Relaxed structures from a DFT study of a free-standing (110) film of 12 cation layers cut from rock salt (Fm-3m) AlN; bare

They can include metastable forms, forms that only their symmetry keeps from distorting, and reference structures, such as a clean host or a free molecule. Many lattices were held, and may come from another functional. Learned potentials proposed many of the starting structures, and made any amorphous part.

A film (12 Al and 12 N atoms), relaxed in r2SCAN+rVV10:
24
Lattice="2.8496 0 0 0 4.0299 0 0 0 29.6" pbc="T T F"
N 1.403 4.012 7.004
Al 1.403 1.997 7.093
Al 2.827 4.012 8.294
N 2.827 1.997 8.372
Al 1.402 1.997 9.847
N 1.402 4.012 9.823
N 2.827 1.997 11.235
Al 2.827 4.012 11.221
Al 1.402 1.997 12.671
N 1.402 4.012 12.665
N 2.827 1.997 14.086
Al 2.827 4.012 14.083
Al 1.402 1.997 15.517
N 1.402 4.012 15.514
N 2.826 1.997 16.935
Al 2.826 4.012 16.929
Al 1.401 1.997 18.379
N 1.401 4.012 18.365
N 2.825 1.997 19.777
Al 2.825 4.012 19.753
N 1.4 4.012 21.228
Al 1.4 1.997 21.306
Al 2.824 4.012 22.507
N 2.824 1.997 22.596
